Relaxed structures: F-43m ScAuSn(100) on P63mc CdS(10-10)

4 cells of ScAuSn(100) on 3 of CdS(10-10), with [010] along [0001]; the film is strained by +4.8% and −3.5% in the plane and −0.4% along its normal. The learned potential PET-MAD placed the film on the substrate, for up to three pairs of terminations. DFT then relaxed up to 6 Å on each side of the interface, with the rest of the substrate held and the rest of the film rigid, and the same atoms of each slab alone.

The interface (28 Au, 36 Cd, 36 S, 28 Sc and 28 Sn atoms), relaxed in r2SCAN+rVV10:
156
Lattice="0 6.7608 0 -12.4477 0 0 0 0 56" pbc="T T F"
S -10.373 4.019 6.761
S -6.224 4.019 6.761
S -2.075 4.019 6.761
Cd -10.37 6.305 7.513
Cd -6.221 6.305 7.513
Cd -2.071 6.305 7.513
Cd -8.298 3.365 8.002
Cd -4.149 3.365 8.002
Cd 0 3.365 8.002
S -12.446 0.775 8.15
S -8.297 0.775 8.15
S -4.147 0.775 8.15
S -8.298 4.176 10.467
S -4.149 4.176 10.467
S 0 4.176 10.467
Cd -8.298 6.713 10.57
Cd -4.149 6.713 10.57
Cd 0 6.713 10.57
S -10.373 0.842 11.694
S -6.224 0.842 11.694
S -2.075 0.842 11.694
Cd -10.373 3.383 11.694
Cd -6.224 3.383 11.694
Cd -2.075 3.383 11.694
Cd -10.373 0.003 14.089
Cd -6.224 0.003 14.089
Cd -2.075 0.003 14.089
S -10.373 4.223 14.089
S -6.224 4.223 14.089
S -2.075 4.223 14.089
S -8.299 0.842 15.287
S -4.149 0.842 15.287
S 0 0.842 15.287
Cd -8.299 3.383 15.287
Cd -4.149 3.383 15.287
Cd 0 3.383 15.287
Cd -8.299 0.003 17.683
Cd -4.149 0.003 17.683
Cd 0 0.003 17.683
S -8.299 4.223 17.683
S -4.149 4.223 17.683
S 0 4.223 17.683
S -10.373 0.842 18.88
S -6.224 0.842 18.88
S -2.075 0.842 18.88
Cd -10.373 3.383 18.88
Cd -6.224 3.383 18.88
Cd -2.075 3.383 18.88
Cd -10.373 0.003 21.276
Cd -6.224 0.003 21.276
Cd -2.075 0.003 21.276
S -10.373 4.223 21.276
S -6.224 4.223 21.276
S -2.075 4.223 21.276
S -0.011 0.839 22.35
S -8.288 0.865 22.41
Cd -0.001 3.345 22.372
Cd -8.301 3.4 22.473
S -4.143 0.835 22.625
Cd -4.138 3.41 22.557
Cd -0.064 6.63 24.645
S -0.067 4.128 24.713
S -8.292 4.227 24.844
Cd -8.319 6.739 24.769
S -4.006 4.269 25.045
Cd -4.04 0.128 25.094
S -10.45 0.85 25.736
S -6.42 1.021 26.148
S -1.798 0.822 26.227
Cd -10.463 3.516 26.179
Cd -6.229 3.65 26.189
Cd -1.895 3.432 26.337
Au -11.245 6.031 27.515
Au -5.24 5.992 27.7
Sc -0.818 1.094 28.66
Sc -6.931 1.229 28.757
Sn -0.599 4.452 28.805
Sn -9.904 1.23 28.931
Sn -3.728 1.138 28.961
Sc -9.877 4.231 29.026
Sc -3.664 4.237 28.991
Sn -6.94 4.272 28.968
Au -11.665 2.701 30.5
Au -2.187 6.087 30.479
Au -8.421 6.161 30.492
Au -5.34 2.704 30.615
Sc -10.032 1.037 32.108
Sn -6.901 1.033 32.12
Sc -3.762 0.994 32.134
Sn -0.686 1.013 32.096
Sn -10.015 4.415 32.108
Sc -6.901 4.426 32.13
Sn -3.769 4.417 32.129
Sc -0.685 4.407 32.111
Au -8.458 2.717 33.715
Au -2.234 2.717 33.715
Au -11.57 6.097 33.715
Au -5.346 6.097 33.715
Sn -10.014 1.026 35.321
Sc -6.902 1.026 35.321
Sn -3.79 1.026 35.321
Sc -0.678 1.026 35.321
Sc -10.014 4.407 35.321
Sn -6.902 4.407 35.321
Sc -3.79 4.407 35.321
Sn -0.678 4.407 35.321
Au -11.57 2.717 36.927
Au -5.346 2.717 36.927
Au -8.458 6.097 36.927
Au -2.234 6.097 36.927
Sc -10.014 1.026 38.534
Sn -6.902 1.026 38.534
Sc -3.79 1.026 38.534
Sn -0.678 1.026 38.534
Sn -10.014 4.407 38.534
Sc -6.902 4.407 38.534
Sn -3.79 4.407 38.534
Sc -0.678 4.407 38.534
Au -8.458 2.717 40.14
Au -2.234 2.717 40.14
Au -11.57 6.097 40.14
Au -5.346 6.097 40.14
Sn -10.014 1.026 41.746
Sc -6.902 1.026 41.746
Sn -3.79 1.026 41.746
Sc -0.678 1.026 41.746
Sc -10.014 4.407 41.746
Sn -6.902 4.407 41.746
Sc -3.79 4.407 41.746
Sn -0.678 4.407 41.746
Au -11.57 2.717 43.352
Au -5.346 2.717 43.352
Au -8.458 6.097 43.352
Au -2.234 6.097 43.352
Sn -6.892 1.021 44.929
Sn -0.668 1.021 44.929
Sn -10.022 4.414 44.93
Sn -3.798 4.414 44.93
Sc -10.023 1.019 44.957
Sc -3.799 1.019 44.957
Sc -6.891 4.417 44.954
Sc -0.667 4.417 44.954
Au -8.457 2.719 46.495
Au -2.233 2.719 46.495
Au -11.571 6.098 46.574
Au -5.347 6.098 46.574
Sc -6.805 1.185 48.052
Sc -0.581 1.185 48.052
Sc -10.107 4.253 48.052
Sc -3.883 4.253 48.052
Sn -10.111 1.182 48.285
Sn -3.887 1.182 48.285
Sn -6.805 4.255 48.285
Sn -0.581 4.255 48.285
Au -8.457 6.102 49.267
Au -2.233 6.102 49.267

The strained slab of F-43m ScAuSn(100) alone (28 Au, 28 Sc and 28 Sn atoms), relaxed in r2SCAN+rVV10:
84
Lattice="0 6.7608 0 -12.4477 0 0 0 0 34.56" pbc="T T F"
Au -11.549 6.086 6.586
Au -5.325 6.087 6.586
Sn -9.912 1.177 7.55
Sn -3.688 1.177 7.549
Sn -6.96 4.235 7.552
Sn -0.736 4.235 7.552
Sc -6.995 1.201 7.739
Sc -0.771 1.202 7.739
Sc -9.878 4.213 7.74
Sc -3.654 4.214 7.74
Au -8.436 6.087 9.246
Au -2.212 6.087 9.246
Au -11.546 2.706 9.335
Au -5.323 2.706 9.335
Sc -9.982 1.003 10.852
Sn -6.886 1.006 10.88
Sc -3.758 1.003 10.852
Sn -0.662 1.006 10.88
Sn -9.983 4.406 10.88
Sc -6.887 4.41 10.851
Sn -3.76 4.406 10.88
Sc -0.663 4.41 10.851
Au -8.434 2.707 12.463
Au -2.21 2.707 12.463
Au -11.546 6.087 12.463
Au -5.322 6.087 12.463
Sn -9.99 1.016 14.069
Sc -6.878 1.016 14.069
Sn -3.766 1.016 14.069
Sc -0.654 1.016 14.069
Sc -9.99 4.397 14.069
Sn -6.878 4.397 14.069
Sc -3.766 4.397 14.069
Sn -0.654 4.397 14.069
Au -11.546 2.707 15.675
Au -5.322 2.707 15.675
Au -8.434 6.087 15.675
Au -2.21 6.087 15.675
Sc -9.99 1.016 17.281
Sn -6.878 1.016 17.281
Sc -3.766 1.016 17.281
Sn -0.654 1.016 17.281
Sn -9.99 4.397 17.281
Sc -6.878 4.397 17.281
Sn -3.766 4.397 17.281
Sc -0.654 4.397 17.281
Au -8.434 2.707 18.887
Au -2.21 2.707 18.887
Au -11.546 6.087 18.887
Au -5.322 6.087 18.887
Sn -9.99 1.016 20.494
Sc -6.878 1.016 20.494
Sn -3.766 1.016 20.494
Sc -0.654 1.016 20.494
Sc -9.99 4.397 20.494
Sn -6.878 4.397 20.494
Sc -3.766 4.397 20.494
Sn -0.654 4.397 20.494
Au -11.546 2.707 22.1
Au -5.322 2.707 22.1
Au -8.434 6.087 22.1
Au -2.21 6.087 22.1
Sc -10 1.009 23.704
Sn -6.868 1.011 23.677
Sc -3.776 1.009 23.704
Sn -0.644 1.011 23.677
Sn -9.998 4.404 23.677
Sc -6.867 4.407 23.702
Sn -3.775 4.404 23.677
Sc -0.643 4.407 23.702
Au -8.433 2.709 25.242
Au -2.209 2.709 25.242
Au -11.547 6.088 25.322
Au -5.323 6.088 25.322
Sc -6.782 1.175 26.8
Sc -0.558 1.175 26.8
Sc -10.083 4.243 26.799
Sc -3.859 4.243 26.799
Sn -10.087 1.172 27.032
Sn -3.863 1.172 27.032
Sn -6.781 4.245 27.033
Sn -0.557 4.245 27.033
Au -8.433 6.092 28.014
Au -2.209 6.092 28.014
